Relaxed structures: F-43m AlAs(110) on R-3m Ba3V2O8(01-12)

2 cells of AlAs(110) on 1 of Ba3V2O8(01-12), with [001] along [2-1-10]; the film is strained by +1.5% and −2.3% in the plane and −0.1% along its normal. The learned potential PET-MAD placed the film on the substrate, for up to three pairs of terminations. DFT then relaxed up to 6 Å on each side of the interface, with the rest of the substrate held and the rest of the film rigid, and the same atoms of each slab alone.

The interface (18 Al, 18 As, 12 Ba, 32 O and 8 V atoms), relaxed in r2SCAN+rVV10:
88
Lattice="5.7508 0 0 0 7.8337 0 0 0 50.4" pbc="T T F"
O 5.738 6.183 7.407
Ba 2.868 5.485 7.975
O 5.718 1.034 8.215
V 5.741 7.279 8.698
O 1.462 3.849 9.507
O 4.288 3.852 9.511
O 1.448 7.022 9.645
Ba 2.883 1.533 9.737
O 4.303 7.007 9.667
V 0 3.64 10.384
O 0.001 2.114 11.143
Ba 2.877 5.387 11.492
O 0 4.824 11.631
O 2.874 0.279 12.063
Ba 0.001 7.557 12.22
O 2.877 3.012 12.56
V 2.875 1.482 13.286
O 1.476 5.928 13.98
O 4.274 5.928 13.98
Ba 0 3.612 14.122
O 1.476 1.297 14.264
O 4.274 1.297 14.264
V 2.875 5.742 14.958
O 2.875 4.199 15.68
Ba 0 7.494 15.971
O 2.875 6.955 16.174
O 0 2.38 16.58
Ba 2.875 1.841 16.784
O 0 5.136 17.075
V 0 3.593 17.797
O 1.399 0.205 18.49
O 4.352 0.205 18.49
Ba 2.875 5.723 18.633
O 1.399 3.407 18.775
O 4.352 3.407 18.775
V 0 0.019 19.469
O 5.741 6.279 20.099
Ba 2.869 1.745 20.523
O 0.009 1.18 20.747
O 2.884 4.454 21.048
Ba 5.738 3.958 21.208
O 2.838 7.218 21.515
V 2.849 5.686 22.246
O 4.247 2.225 23.078
O 1.382 5.472 23.091
O 4.29 5.53 23.144
O 1.57 2.149 23.266
Ba 5.734 7.754 23.282
V 2.989 2.068 24.198
Ba 5.696 4.014 24.738
O 3.3 0.544 25.019
O 3.173 3.447 25.257
Al 2.646 0.149 26.706
As 1.281 5.996 26.671
As 1.007 1.898 26.812
Al 2.491 3.842 26.927
As 4.082 0.021 28.702
As 4.143 3.981 28.718
Al 5.624 5.963 28.669
Al 5.512 1.962 28.84
Al 2.673 0.018 30.722
Al 2.688 3.981 30.725
As 1.202 5.912 30.735
As 1.249 2.003 30.771
As 4.097 0.04 32.736
Al 5.551 1.998 32.736
As 4.097 3.957 32.736
Al 5.551 5.915 32.736
Al 2.676 0.04 34.738
As 1.221 1.999 34.738
Al 2.676 3.957 34.738
As 1.221 5.915 34.738
As 4.097 0.04 36.739
Al 5.551 1.998 36.74
As 4.097 3.957 36.739
Al 5.551 5.915 36.74
Al 2.659 0.042 38.717
Al 2.659 3.958 38.717
As 1.192 2 38.759
As 1.192 5.917 38.759
As 4.105 0.037 40.715
As 4.105 3.954 40.715
Al 5.566 1.995 40.834
Al 5.566 5.912 40.834
Al 2.238 0.039 42.254
Al 2.238 3.956 42.254
As 1.054 1.995 42.951
As 1.054 5.912 42.951

The strained slab of F-43m AlAs(110) alone (18 Al and 18 As atoms), relaxed in r2SCAN+rVV10:
36
Lattice="5.7508 0 0 0 7.8337 0 0 0 30.24" pbc="T T F"
As 1.044 1.98 6.893
As 1.044 5.897 6.893
Al 2.238 0.021 7.591
Al 2.238 3.938 7.591
Al 5.561 1.98 9.021
Al 5.561 5.897 9.021
As 4.098 0.022 9.132
As 4.098 3.939 9.132
Al 2.656 0.023 11.136
As 1.186 1.981 11.093
Al 2.655 3.939 11.136
As 1.186 5.898 11.093
As 4.087 0.022 13.117
Al 5.542 1.98 13.117
As 4.087 3.939 13.117
Al 5.542 5.897 13.117
Al 2.666 0.022 15.119
As 1.212 1.981 15.119
Al 2.666 3.938 15.119
As 1.212 5.897 15.119
As 4.087 0.022 17.121
Al 5.542 1.98 17.121
As 4.087 3.939 17.121
Al 5.542 5.897 17.121
Al 2.649 0.024 19.098
As 1.183 1.982 19.14
Al 2.649 3.94 19.098
As 1.183 5.899 19.14
As 4.095 0.019 21.096
As 4.095 3.935 21.096
Al 5.556 1.977 21.215
Al 5.556 5.894 21.215
Al 2.228 0.021 22.635
Al 2.228 3.938 22.635
As 1.045 1.977 23.332
As 1.045 5.894 23.332
